Relaxed surfaces of BaCs2Sb8Zn4Ga4O32 (P-4)

Miller indices refer to the conventional cell with roughly a = 10.3 Å, c = 6.2 Å. A slab's termination, or an adsorbate's site, needn't be the most stable one. Unless it was free, the lattice is the bulk crystal's, which may come from another functional.

A (001) slab (2 Ba, 4 Cs, 8 Ga, 64 O, 16 Sb and 8 Zn atoms), relaxed in r2SCAN with the first 39 atoms held:
102
Lattice="10.3103 0 0 0 10.3103 0 0 0 28.7565" pbc="T T F"
O 8.168 1.551 12.922
O 5.576 1.783 12.893
O 1.544 1.954 12.874
O 1.656 4.585 12.894
Cs 5.155 5.155 12.923
O 8.655 5.725 12.894
O 8.767 8.356 12.874
O 4.735 8.527 12.893
O 2.142 8.759 12.922
Sb 3.576 1.655 12.967
Zn 8.678 3.698 12.957
Zn 1.632 6.612 12.957
Sb 6.734 8.655 12.967
O 3.454 0.347 14.398
Ga 6.86 1.581 14.444
O 3.513 3.018 14.378
O 6.797 7.293 14.378
Ga 3.45 8.729 14.444
O 6.856 9.963 14.398
Ba 0 0 14.465
Ga 1.581 3.45 14.486
O 9.963 3.454 14.531
O 0.347 6.856 14.531
Ga 8.729 6.86 14.486
O 7.293 3.513 14.551
O 3.018 6.797 14.551
Zn 3.698 1.632 15.973
O 5.725 1.656 16.036
O 1.551 2.142 16.008
Sb 8.655 3.576 15.963
O 1.783 4.735 16.037
Cs 5.155 5.155 16.007
O 8.527 5.576 16.037
Sb 1.655 6.734 15.963
O 8.759 8.168 16.008
O 4.585 8.655 16.036
Zn 6.612 8.678 15.973
O 8.356 1.544 16.056
O 1.954 8.767 16.056
O 3.248 2.946 8.034
O 2.958 0.099 8.063
O 7.15 9.925 8.083
O 7.455 3.067 8.17
O 10.112 3.48 8.243
O 0.591 6.855 8.154
O 3.17 6.984 8.319
Ga 6.99 1.322 8.511
Ga 1.608 3.328 8.512
Ga 3.446 8.795 8.518
Ga 9.256 6.693 8.691
Ba 0.226 0.014 8.906
Cs 5.152 4.845 9.027
Zn 3.647 1.489 9.348
Sb 8.729 3.436 9.633
O 8.405 5.453 9.67
Sb 1.837 6.68 9.722
O 8.701 8.1 9.722
Zn 6.651 8.983 9.696
O 5.687 1.533 9.861
O 1.846 4.726 9.861
O 4.689 8.698 9.919
O 8.45 1.428 9.976
O 1.429 2.048 9.952
O 1.953 8.7 9.985
O 7.298 3.499 11.096
O 0.347 6.722 11.117
O 9.905 3.611 11.234
O 3.073 6.773 11.268
O 3.524 0.409 11.383
Sb 6.92 1.576 11.439
Sb 1.555 3.341 11.433
Sb 8.735 6.959 11.442
O 6.806 7.327 11.405
O 6.832 9.921 11.439
O 3.507 3.01 11.455
Sb 3.402 8.779 11.458
O 7.2 3.586 17.32
O 3.087 6.687 17.332
O 0.389 6.736 17.438
O 3.409 0.323 17.543
O 3.572 3.093 17.534
O 9.9 3.476 17.493
Sb 6.954 1.614 17.624
Sb 1.535 3.455 17.591
Sb 8.746 6.922 17.622
Sb 3.412 8.636 17.642
O 6.75 7.275 17.654
O 6.844 10.001 17.654
Sb 3.622 1.691 18.85
O 8.748 8.385 18.916
Zn 8.456 3.807 19.009
O 1.698 4.679 19.036
O 8.661 5.63 19.041
Zn 1.708 6.545 18.962
O 4.828 8.662 18.957
Sb 6.81 8.656 19.118
O 5.468 1.734 19.227
O 8.031 1.948 19.174
O 1.777 2.008 19.16
O 2.212 8.377 19.158
O 6.627 8.788 20.94
Cs 3.937 8.377 21.674

A (221) slab (4 Ba, 8 Cs, 16 Ga, 128 O, 32 Sb and 16 Zn atoms), relaxed in r2SCAN with the first 74 atoms held:
204
Lattice="14.581 0 0 7.2905 14.3641 0 0 0 28.8368" pbc="T T F"
Zn 18.103 11.737 12.139
Ga 3.733 6.275 12.151
O 17.246 9.725 12.234
O 7.581 4.337 12.346
O 19.184 13.468 12.304
Sb 8.576 2.531 12.435
O 9.378 0.647 12.651
O 14.163 0.586 12.696
Sb 13.295 2.35 12.742
O 12.509 4.149 12.704
O 9.978 5.906 12.949
O 11.917 9.362 12.85
Sb 10.99 7.565 12.953
O 9.902 11.178 13.02
Ga 10.848 12.948 13.014
O 4.413 0.336 13.176
O 5.093 5.542 13.304
O 14.931 5.532 13.281
O 2.217 2.066 13.36
Sb 5.932 3.795 13.449
Sb 15.939 3.85 13.356
Cs 14.581 10.967 13.381
O 6.933 2.036 13.488
O 17.459 7.266 13.605
Sb 18.405 8.984 13.705
O 19.26 10.754 13.74
O 11.79 1.67 13.793
Sb 18.172 14.276 13.753
O 17.254 12.548 13.905
O 9.362 3.37 14.027
Ga 8.612 5.176 14.098
O 7.709 6.968 14.056
O 12.494 6.957 14.131
Ga 13.259 5.087 14.249
Ba 7.291 12.295 14.163
O 14.291 3.148 14.365
O 10.081 8.452 14.472
O 11.908 12.192 14.509
Sb 3.467 1.257 14.63
O 4.609 2.968 14.708
Zn 11.059 10.255 14.656
O 9.764 13.814 14.72
Zn 16.042 6.476 14.822
O 14.939 8.363 14.939
Cs 14.581 13.624 14.946
O 6.94 4.545 14.957
O 16.778 4.57 14.954
Zn 5.83 6.35 15.035
O 5.074 8.266 15.028
O 17.263 9.881 15.164
O 19.398 13.519 15.221
Zn 10.812 2.705 15.28
Ga 18.314 11.607 15.291
O 9.955 0.693 15.375
O 11.893 4.436 15.445
O 7.581 9.669 15.487
Sb 8.576 7.863 15.576
O 14.163 5.918 15.837
O 9.378 5.979 15.791
O 12.509 9.481 15.845
Sb 13.295 7.682 15.883
O 4.626 0.33 15.991
O 9.978 11.238 16.09
Sb 10.99 12.897 16.094
O 2.612 2.146 16.161
Ga 3.557 3.916 16.155
O 4.413 5.668 16.316
O 14.931 10.864 16.422
O 19.674 10.874 16.445
Cs 7.291 1.935 16.521
O 16.798 7.398 16.501
Sb 15.939 9.182 16.497
O 6.933 7.368 16.629
Sb 5.932 9.127 16.59
Cs 14.445 0.422 7.253
O 17.305 12.214 8.096
O 11.862 1.184 8.273
O 9.803 3.252 8.297
O 11.411 6.521 8.258
O 13.782 8.556 8.295
Cs 14.496 5.647 8.473
Zn 18.236 13.796 8.609
Sb 10.484 4.961 8.745
O 12.399 11.855 8.743
O 7.69 11.979 8.726
Zn 13.007 10.078 8.822
O 9.879 13.982 8.811
O 9.165 8.206 8.912
O 4.572 2.58 9.02
Zn 8.611 9.946 9.029
O 2.744 4.737 9.11
O 4.489 8.044 9.135
Zn 3.645 6.365 9.237
O 14.944 13.304 9.271
Ga 3.688 0.979 9.415
Sb 16.118 11.626 9.446
O 16.683 9.761 9.505
O 11.923 3.994 9.642
O 19.854 13.097 9.594
Sb 11.016 2.152 9.694
Ga 10.661 7.663 9.815
O 6.835 9.648 9.784
O 9.935 0.568 9.885
Sb 6.148 11.394 9.919
O 11.636 9.338 10.03
O 0.281 0.199 10.147
O 9.531 5.776 10.139
Sb 8.789 13.026 10.101
O 5.057 0.08 10.224
O 14.389 10.956 10.207
O 9.618 11.209 10.185
Sb 13.248 12.728 10.221
Sb 3.769 3.688 10.438
O 2.645 2.061 10.55
O 4.784 5.423 10.642
Sb 18.123 8.945 10.558
O 19.045 10.724 10.615
O 17.209 7.21 10.821
Ba 7.229 7.131 10.925
Ga 15.785 14.263 10.92
O 7.647 1.635 10.99
O 12.464 1.623 11.023
O 16.697 12.495 11.047
Ga 20.543 14.168 11.114
O 10.079 3.091 11.26
O 11.753 6.829 11.282
Cs 14.513 7.957 11.422
O 7.113 12.244 11.375
Sb 10.775 10.314 11.505
Zn 11.026 4.846 11.636
O 11.973 11.927 11.622
Zn 1.352 1.173 11.688
O 9.726 8.563 11.677
Zn 5.826 1.049 11.823
O 14.909 3.047 11.842
O 14.193 13.508 11.792
O 9.554 13.66 11.777
O 5.012 2.956 11.891
O 2.711 4.566 12.07
O 4.802 8.208 12.078
O 17.453 12.584 16.81
Sb 18.408 14.293 16.841
O 11.987 1.708 16.921
Ba 14.627 3.269 16.944
Sb 10.911 5.275 16.859
O 11.818 7.023 16.982
O 9.374 8.73 17.12
O 9.993 3.586 17.207
Ga 8.582 10.504 17.234
O 12.45 12.243 17.304
O 7.722 12.287 17.259
Ga 13.239 10.455 17.37
O 14.315 8.415 17.5
Zn 3.776 1.156 17.614
O 10.068 13.78 17.584
O 4.538 3.032 17.702
Sb 3.448 6.544 17.822
O 4.629 8.196 17.809
O 2.481 4.737 17.926
O 14.774 13.711 18.05
O 6.933 9.876 18.091
O 16.705 9.938 18.131
Zn 16.077 11.858 18.13
O 9.868 0.911 18.197
O 12.367 4.442 18.2
O 19.639 13.575 18.228
Zn 10.677 8.131 18.395
Zn 20.202 11.562 18.392
O 0.396 0.73 18.487
Ga 11.018 2.507 18.456
Cs 7.418 5.123 18.638
O 10.269 6.062 18.667
O 12.074 9.632 18.785
Sb 8.645 13.082 18.754
O 5.095 0.453 18.864
Ga 18.165 9.238 19.049
O 9.381 11.249 19.031
O 14.226 11.263 18.998
Sb 13.175 12.958 19.089
Sb 3.77 3.779 19.289
O 4.493 5.557 19.335
O 17.221 7.594 19.309
Sb 8.556 0.135 19.49
Sb 13.381 0.281 19.577
O 12.103 1.646 19.731
O 7.803 1.921 19.678
O 19.191 10.49 19.72
Sb 11.579 5.176 19.819
O 6.905 12.842 19.841
O 2.198 2.875 19.922
O 16.795 12.948 19.851
Ba 14.349 8.536 19.97
Ga 6.029 1.463 20.083
O 10.556 3.647 20.14
O 9.901 8.693 20.065
Ga 1.401 1.272 20.239
O 11.82 12.262 20.175
O 9.53 14.036 20.188
Sb 10.854 10.402 20.268
O 5.056 2.95 20.5
O 12.722 6.383 20.607
O 14.119 14.078 20.595
Cs 7.123 9.694 21
O 14.367 1.112 21.058

A (102) slab (4 Ba, 8 Cs, 16 Ga, 128 O, 32 Sb and 16 Zn atoms), relaxed in r2SCAN with the first 92 atoms held:
204
Lattice="10.3103 0 0 0 21.5292 0 0 0 30.3909" pbc="T T F"
O 1.656 18.276 12.421
Zn 8.678 17.408 12.616
Sb 3.36 1.188 12.669
Sb 8.655 6.552 12.735
Ga 3.45 11.925 12.708
O 6.786 21.278 13.006
O 1.551 5.166 13.104
O 8.356 4.579 13.23
O 5.725 4.692 13.217
O 3.018 10.043 13.161
O 0.347 10.105 13.163
Ga 8.729 10.122 13.205
O 6.797 10.567 13.184
Sb 3.576 15.449 13.193
O 5.576 15.592 13.227
O 1.544 15.762 13.196
Sb 8.768 20.981 13.208
Zn 3.698 4.687 13.284
O 8.168 15.362 13.266
O 0.406 20.823 13.31
O 3.018 20.851 13.342
O 1.954 1.622 14.117
O 9.963 6.847 14.141
O 7.293 6.897 14.105
Sb 6.734 12.278 14.145
O 4.585 1.52 14.169
Zn 6.612 1.561 14.222
Ga 1.581 6.856 14.186
O 2.142 12.391 14.158
O 3.524 17.184 14.234
Sb 1.542 17.543 14.239
O 9.904 17.731 14.238
O 8.759 1.062 14.335
O 8.767 12.018 14.32
O 4.735 12.177 14.252
O 7.292 17.726 14.28
O 3.513 6.473 14.413
Zn 1.632 10.324 14.741
Sb 6.95 15.797 14.746
Ga 6.86 5.078 14.763
Sb 1.655 21.231 14.791
O 3.541 14.693 15.022
O 8.655 9.492 15.056
O 8.527 20.1 15.052
Ba 0 3.557 15.197
O 3.454 3.909 15.161
Cs 5.155 8.938 15.192
Cs 5.155 19.706 15.203
O 6.77 13.916 15.256
O 1.783 19.294 15.294
O 6.856 3.244 15.361
O 1.656 8.401 15.384
Zn 8.678 7.533 15.579
Sb 3.36 12.842 15.633
Ga 3.45 2.049 15.672
Sb 8.655 18.206 15.698
O 6.786 11.403 15.969
O 0.347 0.23 16.126
O 3.018 0.168 16.124
O 6.797 0.692 16.148
O 1.551 16.82 16.067
Ga 8.729 0.247 16.169
O 8.168 5.487 16.23
Sb 3.576 5.573 16.156
O 5.576 5.717 16.191
O 1.544 5.887 16.16
Sb 8.768 11.106 16.171
O 8.356 16.232 16.193
Zn 3.698 16.341 16.247
O 5.725 16.346 16.181
O 0.406 10.948 16.274
O 3.018 10.975 16.306
Sb 6.734 2.403 17.108
O 2.142 2.515 17.121
O 4.585 13.174 17.132
O 1.954 13.276 17.081
Ga 1.581 18.51 17.149
O 9.963 18.501 17.104
O 7.293 18.551 17.068
O 4.735 2.302 17.216
O 3.524 7.309 17.198
Sb 1.542 7.668 17.203
O 7.292 7.851 17.244
O 9.904 7.856 17.202
Zn 6.612 13.215 17.186
O 8.767 2.143 17.283
O 8.759 12.716 17.299
O 3.513 18.127 17.377
Zn 1.632 0.449 17.705
Sb 6.95 5.922 17.71
Ga 6.86 16.732 17.727
Sb 1.655 11.355 17.754
Cs 4.013 20.506 6.007
O 1.473 19.551 6.996
O 5.421 0.534 7.994
Zn 7.165 0.135 8.326
O 7.691 15.629 8.264
O 8.93 21.274 8.629
Sb 1.692 19.508 8.81
O 3.31 2.346 9.121
O 6.969 12.183 9.111
O 8.599 18.358 9.065
O 3.202 20.66 9.083
O 3.32 13.134 9.173
Sb 7.025 14.02 9.203
Ga 4.18 0.681 9.311
O 2.213 17.902 9.618
Sb 3.391 11.306 9.733
Ba 0.11 1.649 9.826
O 7.33 2.075 9.794
Sb 8.516 16.629 9.83
Ga 8.782 20.005 10.04
O 2.385 9.282 10.134
O 1.568 4.198 10.176
O 0.487 20.19 10.156
O 6.88 20.701 10.185
O 8.074 3.216 10.349
Sb 3.539 3.808 10.322
O 5.432 4.056 10.328
Zn 3.416 14.593 10.343
O 5.621 14.693 10.284
O 1.547 15.076 10.32
O 8.375 14.564 10.5
O 3.393 5.738 10.958
O 9.923 6.104 11.128
Ga 1.633 16.795 11.073
O 9.963 16.803 11.074
O 4.81 0.753 11.156
O 4.729 11.319 11.186
Zn 6.839 11.506 11.246
O 7.188 16.839 11.186
O 2.1 0.719 11.31
Sb 6.849 0.757 11.283
Sb 1.452 5.84 11.34
O 7.364 5.991 11.265
O 2.032 11.582 11.254
O 3.562 16.277 11.417
Cs 4.956 18.803 11.429
Cs 5.419 8.123 11.533
O 8.837 0.569 11.57
O 8.712 11.241 11.585
Sb 6.879 4.191 11.736
Zn 1.563 20.232 11.845
Sb 1.667 9.61 11.868
Ga 6.816 15.01 11.91
O 8.727 19.432 11.975
O 3.4 3.104 12.117
O 8.565 8.422 12.233
O 3.53 13.766 12.224
O 1.753 7.64 12.294
Ba 0.043 13.447 12.304
O 6.668 2.346 12.399
O 6.744 13.171 12.402
O 8.473 10.196 18.015
O 3.557 15.576 18.049
O 8.664 20.948 17.988
O 3.458 4.785 18.067
Ba 10.193 15.246 18.081
O 6.732 4.004 18.181
O 1.86 9.398 18.241
O 6.894 14.874 18.331
O 1.685 20.072 18.346
Cs 5.093 10.206 18.377
Sb 3.358 2.826 18.563
Zn 8.711 18.862 18.631
Sb 8.597 8.283 18.726
Ga 3.419 13.793 18.704
Sb 8.828 1.072 18.94
Cs 5.225 20.54 18.878
O 8.275 17.051 18.985
Sb 3.672 17.194 19.042
O 1.519 17.448 18.967
O 6.965 1.48 19.067
O 5.599 6.274 19.071
O 8.33 6.358 19.068
O 1.666 6.968 19.087
O 0.274 11.686 19.122
Ga 8.66 11.858 19.097
O 6.785 12.278 19.109
O 3.007 1.077 19.249
Zn 3.607 6.505 19.174
O 2.885 11.91 19.193
O 5.548 17.327 19.207
O 0.232 1.202 19.571
O 1.898 14.446 19.659
Ga 1.504 8.565 20.019
O 9.93 8.747 20.03
Sb 6.593 13.969 20.011
Sb 1.367 19.117 19.997
O 7.176 8.749 20.06
O 4.697 13.992 20.11
Ga 5.808 7.666 20.232
O 8.768 13.797 20.163
O 9.822 19.224 20.258
Zn 1.35 12.903 20.423
O 3.229 18.568 20.497
O 4.086 7.841 20.575
O 8.58 11.293 21.034
Zn 0.024 10.464 21.195
O 1.714 9.643 21.404
O 6.817 13.624 21.882
Cs 4.023 11.344 22.028
O 0.522 12.304 21.967
Sb 8.859 13.005 22.019

A (102) slab (4 Ba, 8 Cs, 16 Ga, 128 O, 32 Sb and 16 Zn atoms), relaxed in r2SCAN with the first 92 atoms held:
204
Lattice="10.3103 0 0 0 21.5292 0 0 0 30.3909" pbc="T T F"
O 1.656 18.276 12.421
Zn 8.678 17.408 12.616
Sb 3.36 1.188 12.669
Sb 8.655 6.552 12.735
Ga 3.45 11.925 12.708
O 6.786 21.278 13.006
O 1.551 5.166 13.104
O 8.356 4.579 13.23
O 5.725 4.692 13.217
O 3.018 10.043 13.161
O 0.347 10.105 13.163
Ga 8.729 10.122 13.205
O 6.797 10.567 13.184
Sb 3.576 15.449 13.193
O 5.576 15.592 13.227
O 1.544 15.762 13.196
Sb 8.768 20.981 13.208
Zn 3.698 4.687 13.284
O 8.168 15.362 13.266
O 0.406 20.823 13.31
O 3.018 20.851 13.342
O 1.954 1.622 14.117
O 9.963 6.847 14.141
O 7.293 6.897 14.105
Sb 6.734 12.278 14.145
O 4.585 1.52 14.169
Zn 6.612 1.561 14.222
Ga 1.581 6.856 14.186
O 2.142 12.391 14.158
O 3.524 17.184 14.234
Sb 1.542 17.543 14.239
O 9.904 17.731 14.238
O 8.759 1.062 14.335
O 8.767 12.018 14.32
O 4.735 12.177 14.252
O 7.292 17.726 14.28
O 3.513 6.473 14.413
Zn 1.632 10.324 14.741
Sb 6.95 15.797 14.746
Ga 6.86 5.078 14.763
Sb 1.655 21.231 14.791
O 3.541 14.693 15.022
O 8.655 9.492 15.056
O 8.527 20.1 15.052
Ba 0 3.557 15.197
O 3.454 3.909 15.161
Cs 5.155 8.938 15.192
Cs 5.155 19.706 15.203
O 6.77 13.916 15.256
O 1.783 19.294 15.294
O 6.856 3.244 15.361
O 1.656 8.401 15.384
Zn 8.678 7.533 15.579
Sb 3.36 12.842 15.633
Ga 3.45 2.049 15.672
Sb 8.655 18.206 15.698
O 6.786 11.403 15.969
O 0.347 0.23 16.126
O 3.018 0.168 16.124
O 6.797 0.692 16.148
O 1.551 16.82 16.067
Ga 8.729 0.247 16.169
O 8.168 5.487 16.23
Sb 3.576 5.573 16.156
O 5.576 5.717 16.191
O 1.544 5.887 16.16
Sb 8.768 11.106 16.171
O 8.356 16.232 16.193
Zn 3.698 16.341 16.247
O 5.725 16.346 16.181
O 0.406 10.948 16.274
O 3.018 10.975 16.306
Sb 6.734 2.403 17.108
O 2.142 2.515 17.121
O 4.585 13.174 17.132
O 1.954 13.276 17.081
Ga 1.581 18.51 17.149
O 9.963 18.501 17.104
O 7.293 18.551 17.068
O 4.735 2.302 17.216
O 3.524 7.309 17.198
Sb 1.542 7.668 17.203
O 7.292 7.851 17.244
O 9.904 7.856 17.202
Zn 6.612 13.215 17.186
O 8.767 2.143 17.283
O 8.759 12.716 17.299
O 3.513 18.127 17.377
Zn 1.632 0.449 17.705
Sb 6.95 5.922 17.71
Ga 6.86 16.732 17.727
Sb 1.655 11.355 17.754
Cs 4.013 20.5 6.006
O 1.469 19.546 6.997
O 5.421 0.537 7.994
Zn 7.166 0.139 8.326
O 7.689 15.631 8.266
O 8.931 21.276 8.629
Sb 1.692 19.508 8.81
O 3.308 2.348 9.121
O 6.968 12.185 9.108
O 8.599 18.36 9.065
O 3.202 20.662 9.079
O 3.331 13.137 9.171
Sb 7.026 14.022 9.204
Ga 4.179 0.684 9.309
O 2.215 17.903 9.619
Sb 3.398 11.306 9.722
Ba 0.111 1.65 9.827
O 7.332 2.077 9.795
Sb 8.516 16.631 9.83
Ga 8.782 20.006 10.039
O 2.37 9.267 10.134
O 1.565 4.2 10.178
O 0.487 20.19 10.156
O 6.882 20.702 10.184
O 8.076 3.219 10.349
Sb 3.537 3.811 10.322
O 5.432 4.057 10.327
Zn 3.413 14.592 10.344
O 5.625 14.694 10.289
O 1.541 15.075 10.328
O 8.378 14.565 10.499
O 3.393 5.741 10.957
O 9.923 6.113 11.129
Ga 1.633 16.795 11.071
O 9.962 16.807 11.075
O 4.81 0.753 11.154
O 4.729 11.322 11.189
Zn 6.821 11.504 11.245
O 7.189 16.84 11.187
O 2.101 0.717 11.308
Sb 6.849 0.757 11.284
Sb 1.452 5.844 11.342
O 7.364 5.992 11.266
O 2.038 11.579 11.25
O 3.562 16.277 11.418
Cs 4.954 18.805 11.423
Cs 5.407 8.117 11.531
O 8.838 0.569 11.571
O 8.696 11.236 11.581
Sb 6.879 4.191 11.736
Zn 1.565 20.234 11.845
Sb 1.669 9.608 11.866
Ga 6.816 15.011 11.909
O 8.726 19.432 11.975
O 3.4 3.104 12.115
O 8.554 8.425 12.236
O 3.528 13.766 12.226
O 1.753 7.64 12.3
Ba 0.056 13.456 12.293
O 6.669 2.346 12.398
O 6.747 13.17 12.403
O 3.462 4.788 18.038
O 8.473 10.196 18.015
O 3.573 15.574 18.047
O 8.675 20.95 18.003
Ba 10.18 15.22 18.068
O 6.751 4.004 18.182
O 1.86 9.402 18.242
O 6.884 14.877 18.335
O 1.668 20.056 18.347
Cs 5.091 10.203 18.372
Sb 3.35 2.806 18.586
Zn 8.722 18.89 18.639
Sb 8.598 8.281 18.727
Ga 3.422 13.789 18.703
Sb 8.823 1.084 18.948
Cs 5.222 20.557 18.862
O 8.283 17.075 18.972
Sb 3.674 17.188 19.041
O 1.517 17.415 18.966
O 6.958 1.477 19.063
O 5.603 6.268 19.076
O 8.334 6.359 19.067
O 1.66 6.968 19.086
O 0.273 11.695 19.119
Ga 8.658 11.852 19.094
O 6.785 12.277 19.107
O 2.986 1.005 19.184
Zn 3.604 6.478 19.159
O 2.884 11.913 19.194
O 5.542 17.339 19.234
O 0.211 1.213 19.613
O 1.901 14.454 19.655
Ga 1.519 8.56 20.02
O 9.936 8.754 20.029
Sb 6.592 13.963 20.013
Sb 1.364 19.082 19.974
O 7.171 8.749 20.058
O 4.696 13.991 20.112
Ga 5.794 7.671 20.22
O 8.762 13.805 20.167
Zn 1.355 12.909 20.422
O 9.869 19.277 20.355
O 4.067 7.846 20.546
O 3.189 18.589 20.515
O 8.581 11.295 21.03
Zn 0.025 10.464 21.182
O 1.715 9.647 21.402
O 6.813 13.611 21.883
Cs 4.029 11.335 22.026
O 0.523 12.297 21.958
Sb 8.858 13.005 22.02

A (001) slab (2 Ba, 4 Cs, 8 Ga, 64 O, 16 Sb and 8 Zn atoms), relaxed in r2SCAN with the first 64 atoms held:
102
Lattice="10.3103 0 0 0 10.3103 0 0 0 31.8584" pbc="T T F"
O 3.513 3.018 12.748
O 6.797 7.293 12.748
Ba 0 0 12.835
O 3.454 0.347 12.769
Ga 6.86 1.581 12.814
Ga 3.45 8.729 12.814
O 6.856 9.963 12.769
Ga 1.581 3.45 12.856
O 7.293 3.513 12.922
O 9.963 3.454 12.902
O 3.018 6.797 12.922
O 0.347 6.856 12.902
Ga 8.729 6.86 12.856
Zn 3.698 1.632 14.343
Sb 8.655 3.576 14.333
Sb 1.655 6.734 14.333
Zn 6.612 8.678 14.343
O 8.356 1.544 14.426
O 5.725 1.656 14.406
O 1.551 2.142 14.378
O 1.783 4.735 14.407
Cs 5.155 5.155 14.377
O 8.527 5.576 14.407
O 8.759 8.168 14.378
O 4.585 8.655 14.406
O 1.954 8.767 14.426
O 7.292 3.524 15.829
O 3.018 6.786 15.829
Sb 6.95 1.542 15.937
Sb 1.542 3.36 15.921
O 9.904 3.541 15.868
O 0.406 6.77 15.868
Sb 8.768 6.95 15.921
Sb 3.36 8.768 15.937
O 3.541 0.406 15.99
O 3.524 3.018 16.029
O 6.786 7.292 16.029
O 6.77 9.904 15.99
O 1.544 1.954 17.432
O 8.767 8.356 17.432
O 8.168 1.551 17.48
Sb 3.576 1.655 17.525
O 5.576 1.783 17.451
Zn 8.678 3.698 17.515
O 1.656 4.585 17.452
Cs 5.155 5.155 17.482
O 8.655 5.725 17.452
Zn 1.632 6.612 17.515
O 4.735 8.527 17.451
Sb 6.734 8.655 17.525
O 2.142 8.759 17.48
O 3.513 3.018 18.937
O 6.797 7.293 18.937
Ba 0 0 19.023
O 3.454 0.347 18.957
Ga 6.86 1.581 19.002
Ga 1.581 3.45 19.044
Ga 8.729 6.86 19.044
Ga 3.45 8.729 19.002
O 6.856 9.963 18.957
O 7.293 3.513 19.11
O 9.963 3.454 19.09
O 3.018 6.797 19.11
O 0.347 6.856 19.09
O 1.872 4.166 8.326
O 8.438 6.145 8.326
Cs 5.155 5.155 8.453
O 3.402 2.358 9.65
O 6.909 7.952 9.65
Sb 1.429 3.172 9.792
Sb 8.881 7.139 9.792
O 9.84 2.861 9.911
O 0.47 7.449 9.911
Zn 9.02 3.939 11.2
Zn 1.291 6.372 11.2
O 5.689 1.668 11.334
O 1.634 4.509 11.272
O 8.676 5.802 11.272
O 4.622 8.642 11.334
Sb 3.764 1.705 11.397
O 1.608 1.848 11.393
O 8.703 8.462 11.393
Sb 6.547 8.606 11.397
O 8.462 1.608 20.466
Sb 8.606 3.764 20.461
O 1.668 4.622 20.525
O 8.642 5.689 20.525
Sb 1.705 6.547 20.461
O 1.848 8.703 20.466
O 5.802 1.634 20.586
O 4.509 8.676 20.586
Zn 3.939 1.291 20.658
Zn 6.372 9.02 20.658
O 2.861 0.47 21.948
O 7.449 9.84 21.948
Sb 7.139 1.429 22.066
Sb 3.172 8.881 22.066
O 7.952 3.402 22.209
O 2.358 6.909 22.209
Cs 5.155 5.155 23.405
O 6.145 1.872 23.532
O 4.166 8.438 23.532
